Relaxed surfaces of HO9Ca5Cd4F (P-3m1)

Miller indices refer to the conventional cell with roughly a = 3.4 Å, c = 52.0 Å. A slab's termination, or an adsorbate's site, needn't be the most stable one. Unless it was free, the lattice is the bulk crystal's, which may come from another functional.

A (0001) slab (10 Ca, 8 Cd, 2 F, 2 H and 18 O atoms), relaxed in r2SCAN+rVV10:
40
Lattice="3.3775 0 0 -1.6888 2.925 0 0 0 64.1396" pbc="T T F"
F 1.689 0.975 7.19
Ca 0 1.95 8.228
O 0 0 9.561
Cd 1.689 0.975 10.911
O 0 1.95 12.26
Ca 0 0 13.585
O 1.689 0.975 14.91
Cd 0 1.95 16.259
O 0 0 17.607
Ca 1.689 0.975 18.932
O 0 1.95 20.257
Cd 0 0 21.605
O 1.689 0.975 22.954
Ca 0 1.95 24.279
O 0 0 25.604
Cd 1.689 0.975 26.953
O 0 1.95 28.305
Ca 0 0 29.636
O 1.689 0.975 30.852
H 1.689 0.975 31.815
H 0 1.95 32.324
O 0 1.95 33.288
Ca 0 0 34.504
O 1.689 0.975 35.835
Cd 0 1.95 37.186
O 0 0 38.535
Ca 1.689 0.975 39.86
O 0 1.95 41.185
Cd 0 0 42.534
O 1.689 0.975 43.883
Ca 0 1.95 45.208
O 0 0 46.532
Cd 1.689 0.975 47.881
O 0 1.95 49.23
Ca 0 0 50.554
O 1.689 0.975 51.879
Cd 0 1.95 53.229
O 0 0 54.578
Ca 1.689 0.975 55.912
F 0 1.95 56.95

A (0001) slab (10 Ca, 8 Cd, 2 F, 2 H and 18 O atoms), relaxed in r2SCAN+rVV10:
40
Lattice="3.3775 0 0 -1.6888 2.925 0 0 0 65.3909" pbc="T T F"
H 0 1.95 7.234
O 0 1.95 8.191
Ca 0 0 9.4
O 1.689 0.975 10.734
Cd 0 1.95 12.086
O 0 0 13.436
Ca 1.689 0.975 14.762
O 0 1.95 16.087
Cd 0 0 17.436
O 1.689 0.975 18.786
Ca 0 1.95 20.111
O 0 0 21.437
Cd 1.689 0.975 22.786
O 0 1.95 24.135
Ca 0 0 25.461
O 1.689 0.975 26.786
Cd 0 1.95 28.135
O 0 0 29.486
Ca 1.689 0.975 30.817
F 0 1.95 31.824
F 1.689 0.975 33.567
Ca 0 1.95 34.574
O 0 0 35.905
Cd 1.689 0.975 37.255
O 0 1.95 38.605
Ca 0 0 39.93
O 1.689 0.975 41.255
Cd 0 1.95 42.605
O 0 0 43.954
Ca 1.689 0.975 45.28
O 0 1.95 46.605
Cd 0 0 47.954
O 1.689 0.975 49.304
Ca 0 1.95 50.629
O 0 0 51.955
Cd 1.689 0.975 53.305
O 0 1.95 54.657
Ca 0 0 55.991
O 1.689 0.975 57.2
H 1.689 0.975 58.157

A (0001) slab (20 Ca, 16 Cd, 4 F, 4 H and 36 O atoms), relaxed in r2SCAN+rVV10 with the first 42 atoms held:
80
Lattice="3.3775 0 0 -1.6888 2.925 0 0 0 115.0171" pbc="T T F"
H 1.689 0.975 31.816
H 0 1.95 32.323
O 0 1.95 33.281
Ca 0 0 34.485
O 1.689 0.975 35.808
Cd 0 1.95 37.142
O 0 0 38.47
Ca 1.689 0.975 39.782
O 0 1.95 41.094
Cd 0 0 42.422
O 1.689 0.975 43.749
Ca 0 1.95 45.061
O 0 0 46.372
Cd 1.689 0.975 47.7
O 0 1.95 49.028
Ca 0 0 50.339
O 1.689 0.975 51.651
Cd 0 1.95 52.98
O 0 0 54.311
Ca 1.689 0.975 55.632
F 0 1.95 56.63
F 1.689 0.975 58.388
Ca 0 1.95 59.385
O 0 0 60.706
Cd 1.689 0.975 62.038
O 0 1.95 63.366
Ca 0 0 64.678
O 1.689 0.975 65.989
Cd 0 1.95 67.317
O 0 0 68.645
Ca 1.689 0.975 69.956
O 0 1.95 71.268
Cd 0 0 72.595
O 1.689 0.975 73.923
Ca 0 1.95 75.235
O 0 0 76.547
Cd 1.689 0.975 77.875
O 0 1.95 79.209
Ca 0 0 80.532
O 1.689 0.975 81.736
H 1.689 0.975 82.694
H 0 1.95 83.201
F 1.689 0.975 7.182
Ca 0 1.95 8.222
O 0 0 9.555
Cd 1.689 0.975 10.906
O 0 1.95 12.255
Ca 0 0 13.581
O 1.689 0.975 14.906
Cd 0 1.95 16.256
O 0 0 17.605
Ca 1.689 0.975 18.93
O 0 1.95 20.256
Cd 0 0 21.605
O 1.689 0.975 22.954
Ca 0 1.95 24.279
O 0 0 25.604
Cd 1.689 0.975 26.953
O 0 1.95 28.303
Ca 0 0 29.635
O 1.689 0.975 30.853
O 0 1.95 84.164
Ca 0 0 85.382
O 1.689 0.975 86.714
Cd 0 1.95 88.064
O 0 0 89.413
Ca 1.689 0.975 90.738
O 0 1.95 92.064
Cd 0 0 93.412
O 1.689 0.975 94.762
Ca 0 1.95 96.087
O 0 0 97.412
Cd 1.689 0.975 98.761
O 0 1.95 100.111
Ca 0 0 101.436
O 1.689 0.975 102.762
Cd 0 1.95 104.111
O 0 0 105.462
Ca 1.689 0.975 106.795
F 0 1.95 107.835
